Relaxed structures: P63mc CdS(11-20) on Ama2 Sr2SnS4(100)

3 cells of CdS(11-20) on 4 of Sr2SnS4(100), with [1-100] along [001]; the film is strained by +1.8% and +1.2% in the plane and −1.5% along its normal. The learned potential PET-MAD placed the film on the substrate, for up to three pairs of terminations. DFT then relaxed up to 6 Å on each side of the interface, with the rest of the substrate held and the rest of the film rigid, and the same atoms of each slab alone.

The interface (54 Cd, 118 S, 16 Sn and 32 Sr atoms), relaxed in r2SCAN+rVV10:
220
Lattice="4.1895 5.9473 0 -16.8848 11.8945 0 0 0 50.4" pbc="T T F"
Sr -4.183 11.736 6.703
Sr -12.625 17.683 6.703
S 1.395 6.453 6.879
S -7.047 12.401 6.879
S -5.47 6.173 6.993
S -13.912 12.12 6.993
S -2.026 7.355 8.536
S -10.468 13.302 8.536
Sn -4.41 7.521 8.676
Sn -12.853 13.468 8.676
S 0.215 1.629 8.82
Sn -2.212 1.814 8.797
S -2.569 4.146 8.77
S -8.227 7.576 8.82
Sn -10.654 7.761 8.797
S -4.806 9.914 8.806
S -11.011 10.093 8.77
S -13.248 15.861 8.806
Sr 0.517 4.479 8.948
Sr -7.926 10.427 8.948
Sr -5.493 4.103 9.203
Sr -13.935 10.05 9.203
S -5.092 6.593 10.81
S 1.191 6.664 10.803
S -13.535 12.54 10.81
S -7.251 12.611 10.803
Sr -2.135 6.019 11.239
Sr -10.577 11.966 11.239
Sr 0.012 0.019 11.275
Sr -8.43 5.966 11.275
S -0.506 3.337 11.835
S -8.948 9.284 11.835
S -2.632 9.284 11.835
S -11.075 15.231 11.835
Sr -2.451 2.074 13.786
Sn -5.993 4.462 13.786
Sn 0.323 4.462 13.786
S -3.642 4.895 13.786
S 2.674 4.895 13.786
S -7.079 6.631 13.786
S -0.763 6.631 13.786
Sr -10.893 8.021 13.786
Sr -4.577 8.021 13.786
Sn -14.435 10.409 13.786
Sn -8.119 10.409 13.786
S -12.084 10.842 13.786
S -5.769 10.842 13.786
S -15.521 12.579 13.786
S -9.205 12.579 13.786
Sr -13.019 13.969 13.786
S -0.506 3.337 15.736
S -8.948 9.284 15.736
S -2.632 9.284 15.736
S -11.075 15.231 15.736
Sr -2.129 5.944 16.284
Sr 4.187 5.943 16.284
Sr -10.571 11.891 16.284
Sr -4.255 11.891 16.284
S -5.13 6.594 16.833
S 1.186 6.594 16.833
S -13.573 12.541 16.833
S -7.257 12.541 16.833
S 0.185 1.514 18.783
Sn -2.224 1.807 18.783
S -2.607 4.166 18.783
Sr -5.664 4.338 18.783
Sr 0.652 4.338 18.783
S -8.257 7.461 18.783
S -1.941 7.461 18.783
Sn -10.666 7.754 18.783
Sn -4.35 7.754 18.783
S -11.049 10.113 18.783
S -4.733 10.113 18.783
Sr -14.107 10.285 18.783
Sr -7.791 10.285 18.783
S -10.384 13.409 18.783
Sn -12.793 13.701 18.783
S -13.175 16.06 18.783
S -5.101 6.521 20.701
S 1.216 6.56 20.705
S -7.264 12.506 20.697
S -13.595 12.593 20.781
Sr -4.261 11.853 21.228
Sr -2.043 6.035 21.33
Sr -10.559 11.8 21.308
Sr 0.077 0.255 21.404
S -8.936 9.135 21.708
S -11.155 15.522 21.736
S -2.595 9.297 21.756
S -0.351 3.441 22.143
Sr -4.828 7.935 23.316
Sr -13.414 14.37 23.337
Sn -8.074 10.231 23.648
S -11.945 10.373 23.612
S -5.75 10.631 23.608
S -9.024 12.422 23.707
Sn -6.258 4.44 23.846
Sn 0.507 4.995 23.79
S -7.288 6.585 23.82
S -0.67 7.071 23.767
Sr -10.576 7.63 23.81
Sn -14.29 10.168 23.828
S 2.847 5.351 23.87
S -3.858 4.907 24.033
Sr -2.156 2.34 24.414
S -15.096 12.335 24.631
S -11.134 14.389 25.137
S -3.183 9.02 25.535
S -8.872 9.185 25.677
S -0.13 4.168 25.94
Sr -10.562 11.61 26.005
Sr -2.293 6.266 26.2
S -6.766 11.885 27.048
Cd -4.515 10.726 27.128
Cd -16.074 12.232 27.096
S -1.4 1.587 27.184
S -6.543 6.122 27.222
S -12.47 9.851 27.39
S -12.927 15.913 27.494
Cd 1.274 5.648 27.566
Cd -10.489 8.281 27.671
Cd -10.65 14.946 27.653
Cd -5.285 4.143 27.785
S -0.604 7.73 27.954
S -10.306 12.794 29.096
Cd -1.422 3.096 29.22
S -3.205 4.989 29.172
S -4.591 9.015 29.197
Cd -8.049 11.366 29.175
S -14.616 12.713 29.22
Cd -6.673 7.503 29.293
S -8.81 8.939 29.415
Cd -12.459 11.381 29.403
Cd -2.588 7.466 29.536
Cd -13.966 15.149 29.615
S 0.692 4.489 29.679
Cd -4.623 4.492 31.305
S -6.751 5.907 31.313
S -6.787 11.835 31.344
Cd -15.98 12.26 31.332
Cd -10.273 14.199 31.308
S -1.248 1.766 31.392
Cd 0.805 6.356 31.371
Cd -10.305 8.345 31.384
S -12.417 9.782 31.373
Cd -4.658 10.363 31.361
S -12.331 15.705 31.449
S -1.131 7.988 31.515
Cd -1.172 3.375 33.405
S 0.919 4.837 33.406
S -3.268 4.869 33.407
Cd -6.801 7.34 33.405
Cd -2.6 7.324 33.407
S -8.896 8.834 33.407
S -4.709 8.802 33.406
Cd -12.429 11.304 33.405
Cd -8.228 11.289 33.407
S -14.524 12.799 33.407
S -10.337 12.767 33.406
Cd -13.856 15.254 33.407
S -1.176 1.864 35.45
S -6.804 5.828 35.45
Cd 0.922 6.348 35.45
S -12.432 9.793 35.45
Cd -4.706 10.313 35.45
Cd -10.334 14.278 35.45
Cd -4.695 4.351 35.451
S -1.173 7.843 35.451
Cd -10.323 8.316 35.451
S -6.801 11.808 35.451
Cd -15.951 12.281 35.451
S -12.429 15.773 35.451
Cd -1.172 3.375 37.493
S 0.919 4.837 37.494
S -3.268 4.869 37.495
Cd -6.801 7.34 37.493
Cd -2.6 7.324 37.495
S -8.896 8.834 37.495
S -4.709 8.802 37.494
Cd -12.429 11.304 37.493
Cd -8.228 11.289 37.495
S -14.524 12.799 37.495
S -10.337 12.767 37.494
Cd -13.856 15.254 37.495
Cd -4.735 4.367 39.488
Cd 0.899 6.39 39.485
Cd -10.364 8.332 39.488
Cd -4.729 10.354 39.485
Cd -15.992 12.296 39.488
Cd -10.358 14.319 39.485
S -1.192 1.891 39.556
S -6.82 5.856 39.556
S -1.205 7.852 39.554
S -12.448 9.821 39.556
S -6.833 11.817 39.554
S -12.462 15.782 39.554
Cd -1.178 3.422 41.641
S -3.315 4.869 41.552
S 0.909 4.887 41.552
Cd -2.638 7.327 41.643
Cd -6.806 7.387 41.641
S -8.944 8.834 41.552
S -4.72 8.852 41.552
Cd -8.266 11.292 41.643
Cd -12.435 11.352 41.641
S -14.572 12.799 41.552
S -10.348 12.816 41.552
Cd -13.895 15.257 41.643
Cd -5.197 4.227 43.103
Cd 0.879 6.877 43.1
Cd -10.826 8.192 43.103
Cd -4.749 10.842 43.1
Cd -16.454 12.156 43.103
Cd -10.377 14.807 43.1
S -1.187 2.001 43.71
S -6.815 5.965 43.71
S -1.302 7.814 43.712
S -12.443 9.93 43.71
S -6.93 11.779 43.712
S -12.558 15.744 43.712

The strained slab of P63mc CdS(11-20) alone (54 Cd and 54 S atoms), relaxed in r2SCAN+rVV10:
108
Lattice="4.1895 5.9473 0 -16.8848 11.8945 0 0 0 30.24" pbc="T T F"
S -1.189 2 6.861
S -6.817 5.965 6.861
S -1.302 7.814 6.86
S -12.445 9.93 6.861
S -6.93 11.779 6.86
S -12.559 15.744 6.86
Cd -5.202 4.228 7.47
Cd 0.877 6.881 7.476
Cd -10.831 8.193 7.47
Cd -4.752 10.846 7.476
Cd -16.459 12.158 7.47
Cd -10.38 14.81 7.476
Cd -1.179 3.424 8.928
Cd -2.637 7.326 8.927
Cd -6.807 7.389 8.928
Cd -8.265 11.291 8.927
Cd -12.435 11.354 8.928
Cd -13.893 15.256 8.927
S -3.317 4.868 9.021
S 0.908 4.886 9.018
S -8.946 8.833 9.021
S -4.72 8.851 9.018
S -14.574 12.798 9.021
S -10.349 12.816 9.018
S -1.194 1.889 11.012
S -6.822 5.854 11.012
S -1.205 7.85 11.018
S -12.451 9.819 11.012
S -6.833 11.815 11.018
S -12.462 15.78 11.018
Cd -4.738 4.365 11.084
Cd 0.898 6.388 11.087
Cd -10.367 8.33 11.084
Cd -4.73 10.352 11.087
Cd -15.995 12.295 11.084
Cd -10.358 14.317 11.087
Cd -1.173 3.371 13.074
S 0.918 4.834 13.075
S -3.269 4.866 13.076
Cd -6.802 7.336 13.074
Cd -2.601 7.321 13.076
S -8.897 8.831 13.076
S -4.71 8.799 13.075
Cd -12.43 11.301 13.074
Cd -8.229 11.286 13.076
S -14.525 12.796 13.076
S -10.338 12.764 13.075
Cd -13.858 15.251 13.076
S -1.177 1.86 15.119
Cd -4.696 4.348 15.12
S -6.805 5.825 15.119
Cd 0.921 6.345 15.118
S -1.174 7.84 15.12
Cd -10.324 8.312 15.12
S -12.433 9.79 15.119
Cd -4.707 10.31 15.118
S -6.802 11.805 15.12
Cd -15.952 12.277 15.12
Cd -10.335 14.275 15.118
S -12.431 15.769 15.12
Cd -1.173 3.371 17.162
S 0.918 4.834 17.163
S -3.269 4.866 17.164
Cd -6.802 7.336 17.162
Cd -2.601 7.321 17.164
S -8.897 8.831 17.164
S -4.71 8.799 17.163
Cd -12.43 11.301 17.162
Cd -8.229 11.286 17.164
S -14.525 12.796 17.164
S -10.338 12.764 17.163
Cd -13.858 15.251 17.164
S -1.193 1.888 19.225
Cd -4.737 4.364 19.157
S -6.821 5.853 19.225
Cd 0.898 6.386 19.153
S -1.206 7.849 19.223
Cd -10.365 8.328 19.157
S -12.449 9.818 19.225
Cd -4.731 10.351 19.153
S -6.835 11.813 19.223
Cd -15.993 12.293 19.157
Cd -10.359 14.316 19.153
S -12.463 15.778 19.223
S -3.316 4.866 21.221
S 0.907 4.883 21.221
S -8.945 8.831 21.221
S -4.721 8.848 21.221
S -14.573 12.795 21.221
S -10.349 12.813 21.221
Cd -1.179 3.419 21.31
Cd -2.639 7.324 21.312
Cd -6.808 7.384 21.31
Cd -12.436 11.348 21.31
Cd -8.268 11.289 21.312
Cd -13.896 15.254 21.312
Cd -5.199 4.223 22.772
Cd 0.878 6.874 22.769
Cd -10.827 8.188 22.772
Cd -4.75 10.839 22.769
Cd -16.455 12.153 22.772
Cd -10.378 14.804 22.769
S -1.188 1.997 23.379
S -6.816 5.962 23.379
S -1.303 7.811 23.381
S -12.445 9.927 23.379
S -6.931 11.776 23.381
S -12.559 15.74 23.381
